Relaxed surfaces of CsRbF2 (Pnma)

Miller indices refer to the conventional cell with roughly a = 7.0 Å, b = 7.0 Å, c = 8.0 Å. A slab's termination, or an adsorbate's site, needn't be the most stable one. Unless it was free, the lattice is the bulk crystal's, which may come from another functional.

A (011) slab (8 Cs, 16 F and 8 Rb atoms), relaxed in r2SCAN:
32
Lattice="6.9966 0 0 0 10.6093 0 0 0 25.5396" pbc="T T F"
Cs 0.745 3.626 8.116
Cs 2.754 8.931 8.116
F 1.917 0.976 8.389
F 1.581 6.28 8.389
F 5.304 4.518 9.478
F 5.191 9.822 9.478
Rb 4.125 1.968 9.598
Rb 6.37 7.273 9.598
Rb 0.534 0.48 10.727
F 1.89 3.171 10.732
Rb 2.964 5.784 10.727
F 1.608 8.476 10.732
F 5.36 1.559 12.104
Cs 6.497 4.26 12.114
F 5.135 6.864 12.104
Cs 3.998 9.564 12.114
F 1.636 0.194 13.435
Cs 2.998 2.798 13.426
F 1.862 5.498 13.435
Cs 0.5 8.103 13.426
Rb 6.462 1.273 14.812
F 5.388 3.887 14.808
Rb 4.033 6.578 14.812
F 5.106 9.191 14.808
Rb 0.627 5.089 15.942
Rb 2.872 10.394 15.942
F 1.805 2.54 16.062
F 1.693 7.845 16.062
F 5.079 0.778 17.151
F 5.416 6.082 17.151
Cs 4.243 3.432 17.424
Cs 6.252 8.736 17.424

A (011) slab (8 Cs, 16 F and 8 Rb atoms), relaxed in r2SCAN:
32
Lattice="6.9966 0 0 0 10.6093 0 0 0 25.6258" pbc="T T F"
Rb 2.614 1.408 8.336
F 1.707 4.016 8.28
Rb 0.884 6.713 8.336
F 1.791 9.321 8.28
Cs 4.12 4.984 9.457
Cs 6.375 10.288 9.457
F 4.895 2.166 9.574
F 5.6 7.471 9.574
Cs 0.475 3.507 10.816
Cs 3.023 8.811 10.816
F 1.74 0.869 10.886
F 1.758 6.173 10.886
Rb 4.045 1.967 12.199
F 5.138 4.635 12.184
Rb 6.45 7.271 12.199
F 5.357 9.939 12.184
Rb 0.547 0.497 13.426
F 1.859 3.133 13.442
Rb 2.951 5.802 13.426
F 1.639 8.438 13.442
F 5.239 1.595 14.74
F 5.256 6.899 14.74
Cs 6.522 4.261 14.81
Cs 3.973 9.566 14.81
F 1.396 0.297 16.052
F 2.102 5.602 16.052
Cs 2.877 2.784 16.169
Cs 0.621 8.089 16.169
Rb 6.112 1.055 17.289
F 5.29 3.752 17.345
Rb 4.383 6.36 17.289
F 5.205 9.056 17.345

A (210) slab (16 Cs, 32 F and 16 Rb atoms), relaxed in r2SCAN:
64
Lattice="7.9884 0 0 0 15.6181 0 0 0 28.6926" pbc="T T F"
F 7.026 5.795 8.628
F 4.957 13.604 8.628
Cs 0.893 0.38 9.278
Cs 3.101 8.189 9.278
Rb 4.912 0.37 9.594
F 2.855 2.393 9.611
Rb 7.071 8.179 9.594
F 1.139 10.202 9.611
Cs 4.978 4.415 9.836
Cs 7.004 12.224 9.836
F 6.938 2.338 9.946
Rb 0.847 4.364 9.93
F 5.044 10.147 9.946
Rb 3.147 12.173 9.93
F 1.2 6.981 11.095
F 2.794 14.79 11.095
F 4.927 7.148 11.265
F 7.056 14.957 11.265
Cs 2.97 1.853 12.504
Cs 1.024 9.662 12.504
Rb 6.987 1.855 12.636
Rb 4.995 9.664 12.636
F 0.982 3.928 12.726
F 3.012 11.737 12.726
F 5.011 3.949 12.854
F 6.971 11.758 12.854
Rb 3.02 5.98 13.019
Cs 7.014 6.041 13.006
Rb 0.975 13.789 13.019
Cs 4.968 13.85 13.006
F 0.991 0.703 14.294
F 3.004 8.512 14.294
F 4.985 0.891 14.399
F 6.998 8.7 14.399
Cs 0.974 3.362 15.687
Rb 4.969 3.423 15.674
Cs 3.02 11.171 15.687
Rb 7.014 11.232 15.674
F 2.977 5.454 15.839
F 1.017 13.263 15.839
F 7.006 5.475 15.966
F 4.977 13.284 15.966
Rb 1.001 7.548 16.056
Rb 2.993 15.357 16.056
Cs 5.018 7.55 16.189
Cs 6.964 15.359 16.189
F 3.061 2.255 17.428
F 0.933 10.064 17.428
F 6.788 2.422 17.597
F 5.194 10.231 17.597
F 1.05 7.065 18.746
F 2.944 14.874 18.746
Rb 7.142 5.039 18.762
Rb 4.841 12.848 18.762
Cs 3.01 4.988 18.856
Cs 0.984 12.797 18.856
Rb 0.918 1.224 19.098
F 5.133 7.01 19.082
Rb 3.076 9.033 19.098
F 6.849 14.819 19.082
Cs 4.888 1.214 19.415
Cs 7.095 9.023 19.415
F 0.963 3.608 20.064
F 3.032 11.417 20.064

A (100) slab (8 Cs, 16 F and 8 Rb atoms), relaxed in r2SCAN:
32
Lattice="6.9816 0 0 0 7.9884 0 0 0 29.3265" pbc="T T F"
Cs 1.745 3.017 8.298
Rb 1.745 6.977 8.614
F 0.095 1.004 9.368
F 3.396 1.004 9.368
F 0.144 4.987 9.562
F 3.347 4.987 9.562
Rb 5.236 2.997 10.419
Cs 5.236 6.994 10.529
Cs 1.745 0.982 11.822
Rb 1.745 4.966 11.872
F 3.561 2.991 12.773
F 6.911 2.991 12.773
F 0.033 6.955 13.05
F 3.458 6.955 13.05
Rb 5.236 0.991 14.007
Cs 5.236 4.953 14.11
Cs 1.745 3.036 15.217
Rb 1.745 6.997 15.319
F 3.524 1.034 16.277
F 6.949 1.034 16.277
F 0.07 4.998 16.554
F 3.421 4.998 16.554
Rb 5.236 3.022 17.454
Cs 5.236 7.007 17.504
Cs 1.745 0.994 18.798
Rb 1.745 4.991 18.907
F 3.635 3.001 19.765
F 6.838 3.001 19.765
F 3.586 6.985 19.959
F 6.886 6.985 19.959
Rb 5.236 1.012 20.712
Cs 5.236 4.971 21.028

A (101) slab (8 Cs, 16 F and 8 Rb atoms), relaxed in r2SCAN:
32
Lattice="6.9816 0 0 0 10.6192 0 0 0 26.4181" pbc="T T F"
Cs 5.236 10.27 8.234
Cs 1.745 3.758 8.907
F 3.496 1.644 9.045
F 6.977 1.644 9.045
Rb 5.236 6.487 9.715
F 3.56 8.568 9.963
F 6.912 8.568 9.963
Rb 1.745 0.082 10.413
Rb 5.236 2.57 10.912
F 0 4.878 11.012
F 3.491 4.878 11.012
Rb 1.745 7.078 11.508
Cs 5.236 9.433 12.187
F 3.521 1.138 12.663
F 6.951 1.138 12.663
Cs 1.745 3.351 12.942
Cs 5.236 5.457 13.476
F 0.03 7.67 13.755
F 3.461 7.67 13.755
Cs 1.745 9.995 14.231
Rb 5.236 1.731 14.91
F 0 3.93 15.407
F 3.491 3.93 15.407
Rb 1.745 6.238 15.506
Rb 5.236 8.727 16.006
F 0.069 0.24 16.455
F 3.421 0.24 16.455
Rb 1.745 2.322 16.703
F 0.005 7.164 17.373
F 3.486 7.164 17.373
Cs 5.236 5.051 17.512
Cs 1.745 9.158 18.184

A (110) slab (12 Cs, 24 F and 12 Rb atoms), relaxed in r2SCAN:
48
Lattice="7.9884 0 0 0 9.8841 0 0 0 29.6111" pbc="T T F"
Cs 4.96 0.996 8.28
Rb 0.982 0.748 8.412
F 3.002 8.765 8.561
F 1.088 3.456 8.712
F 6.93 8.835 8.743
Cs 0.989 6.438 8.839
F 4.96 3.884 8.862
Rb 4.978 6.617 9.097
Rb 2.998 3.323 10.664
Cs 7.034 3.381 10.711
F 0.985 1.133 11.047
F 2.926 6.12 10.983
F 5.02 1.259 11.143
F 7.015 6.347 11.065
Cs 3.017 9.021 11.52
Rb 6.991 9.082 11.559
Rb 0.99 5.768 13.122
Cs 4.969 5.838 13.168
F 2.995 3.71 13.48
F 1.013 8.538 13.551
F 6.961 3.824 13.702
F 5.007 8.799 13.651
Cs 0.969 1.655 13.939
Rb 4.989 1.709 13.97
Rb 3 8.238 15.641
Cs 7.019 8.293 15.672
F 1.027 6.124 15.909
F 2.981 1.149 15.96
F 6.975 1.41 16.06
F 4.993 6.237 16.131
Cs 3.02 4.11 16.443
Rb 6.999 4.179 16.489
Rb 0.998 0.866 18.052
Cs 4.971 0.927 18.091
F 0.974 3.601 18.546
F 2.968 8.689 18.468
F 5.062 3.827 18.629
F 7.004 8.815 18.565
Cs 0.954 6.567 18.9
Rb 4.99 6.624 18.947
Rb 3.01 3.331 20.514
F 3.028 6.064 20.75
Cs 6.999 3.51 20.772
F 1.059 1.112 20.868
F 6.9 6.492 20.899
F 4.987 1.183 21.05
Rb 7.006 9.2 21.199
Cs 3.029 8.951 21.332

A (102) slab (12 Cs, 24 F and 12 Rb atoms), relaxed in r2SCAN:
48
Lattice="6.9816 0 0 0 16.1129 0 0 0 25.6825" pbc="T T F"
Cs 5.236 2.878 8.356
Cs 5.236 6.973 8.357
Rb 5.236 11.093 8.516
Rb 5.236 15.069 8.557
F 3.601 13.108 9.348
F 6.871 13.108 9.348
F 3.667 9.077 9.394
F 6.805 9.077 9.394
F 3.537 0.88 9.477
F 6.935 0.88 9.477
F 3.601 4.883 9.476
F 6.871 4.883 9.476
Rb 1.745 2.94 10.4
Cs 1.745 7.009 10.368
Cs 1.745 11.043 10.404
Rb 1.745 15.005 10.371
Rb 5.236 5 11.78
Rb 5.236 9.008 11.793
Cs 5.236 12.947 11.831
Cs 5.236 0.912 11.869
F 3.528 3.051 12.782
F 6.945 3.051 12.782
F 3.53 7.065 12.767
F 6.943 7.065 12.767
F 0.039 10.892 12.915
F 3.452 10.892 12.915
F 0.037 14.907 12.9
F 3.454 14.907 12.9
Cs 1.745 0.933 13.814
Cs 1.745 5.011 13.851
Rb 1.745 8.949 13.889
Rb 1.745 12.957 13.902
Rb 5.236 2.952 15.312
Cs 5.236 6.915 15.278
Cs 5.236 10.948 15.314
Rb 5.236 15.018 15.283
F 0.046 0.965 16.206
F 3.444 0.965 16.206
F 0.111 13.074 16.206
F 3.38 13.074 16.206
F 0.111 4.849 16.335
F 3.38 4.849 16.335
F 0.176 8.88 16.289
F 3.315 8.88 16.289
Rb 1.745 2.888 17.126
Rb 1.745 6.865 17.167
Cs 1.745 10.985 17.325
Cs 1.745 15.079 17.326

A (122) slab (20 Cs, 40 F and 20 Rb atoms), relaxed in r2SCAN:
80
Lattice="10.6093 0 0 4.5944 14.9481 0 0 0 27.1217" pbc="T T F"
Cs 10.234 3.066 8.219
Cs 5.748 14.299 8.29
Rb 8.74 6.893 8.436
Rb 7.201 10.672 8.475
F 6.298 8.124 8.638
F 4.623 11.631 8.632
F 9.128 0.385 8.695
F 2.259 4.065 8.736
F 7.727 4.376 8.673
F 11.343 7.927 8.689
F 9.738 11.8 8.815
F 3.711 0.47 8.932
Cs 6.325 1.533 8.946
Cs 4.851 5.344 8.904
Rb 3.329 9.052 9.038
Rb 12.382 12.718 9.049
Cs 11.762 5.9 10.639
Rb 2.622 2.218 10.697
Cs 10.204 9.662 10.651
Rb 8.725 13.432 10.738
F 10.471 3.144 11.021
F 12.89 10.694 11.002
F 11.411 14.415 11.009
F 5.265 3.407 11.055
F 9.021 6.883 11.131
F 3.776 7.145 11.079
F 6.016 14.602 11.105
F 7.528 10.89 11.173
Rb 9.394 0.607 11.511
Rb 7.902 4.33 11.49
Cs 6.418 8.161 11.567
Cs 4.85 11.927 11.561
Cs 5.602 1.24 13.103
Rb 4.128 5.04 13.11
Rb 13.201 8.776 13.159
Cs 11.718 12.434 13.197
F 8.297 2.267 13.461
F 2.995 2.504 13.532
F 6.81 5.998 13.48
F 12.125 6.233 13.552
F 10.515 9.719 13.57
F 5.22 9.953 13.642
F 9.035 13.448 13.59
F 14.342 13.685 13.66
Cs 10.921 3.518 13.925
Rb 9.438 7.175 13.963
Rb 7.902 10.912 14.012
Cs 6.428 14.712 14.019
Rb 8.651 0.397 15.611
Cs 7.18 4.024 15.561
Cs 5.612 7.79 15.555
Rb 4.127 11.622 15.632
F 4.501 5.062 15.949
F 6.014 1.35 16.016
F 8.254 8.807 16.043
F 3.009 9.069 15.991
F 0.619 1.537 16.113
F 9.749 5.257 16.12
F 6.765 12.545 16.067
F 12.168 12.808 16.101
Rb 3.305 2.52 16.384
Rb 9.408 13.734 16.425
Cs 12.435 6.29 16.471
Cs 10.877 10.052 16.483
Rb 10.257 3.234 18.073
Rb 8.701 6.9 18.084
F 3.725 0.533 18.19
Cs 7.179 10.608 18.218
Cs 5.705 14.419 18.176
F 2.292 4.152 18.307
F 8.917 0.618 18.427
F 11.296 8.025 18.433
F 4.303 11.575 18.448
F 9.771 11.886 18.386
F 7.406 4.321 18.489
F 5.732 7.827 18.484
Rb 4.828 5.28 18.647
Rb 3.29 9.058 18.685
Cs 6.282 1.653 18.832
Cs 12.405 12.886 18.903
